Relaxed crystal structures

Be2ScTaO6 (R-3), relaxed in r2SCAN:
{"group": "R-3", "cell": {"a": 4.876, "c": 14.587}, "sites": [["Sc", "3a", 0, 0, 0], ["Ta", "3b", 0, 0, 0.5], ["Be", "6c", 0, 0, 0.2473], ["O", "18f", 0.0142, 0.3256, 0.2469]]}

Be2ScSbO6 (R-3), relaxed in r2SCAN:
{"group": "R-3", "cell": {"a": 4.863, "c": 14.605}, "sites": [["Sc", "3a", 0, 0, 0], ["Sb", "3b", 0, 0, 0.5], ["Be", "6c", 0, 0, 0.2435], ["O", "18f", 0.0128, 0.3254, 0.2463]]}

ScMo(BO3)2 (R-3), relaxed in r2SCAN:
{"group": "R-3", "cell": {"a": 4.776, "c": 15.239}, "sites": [["Sc", "3a", 0, 0, 0], ["Mo", "3b", 0, 0, 0.5], ["B", "6c", 0, 0, 0.2493], ["O", "18f", -0.002, 0.2874, 0.2499]]}

ScV(BO3)2 (R-3), relaxed in r2SCAN:
{"group": "R-3", "cell": {"a": 4.693, "c": 14.927}, "sites": [["Sc", "3a", 0, 0, 0], ["V", "3b", 0, 0, 0.5], ["B", "6c", 0, 0, 0.2462], ["O", "18f", 0.0091, 0.298, 0.2474]]}
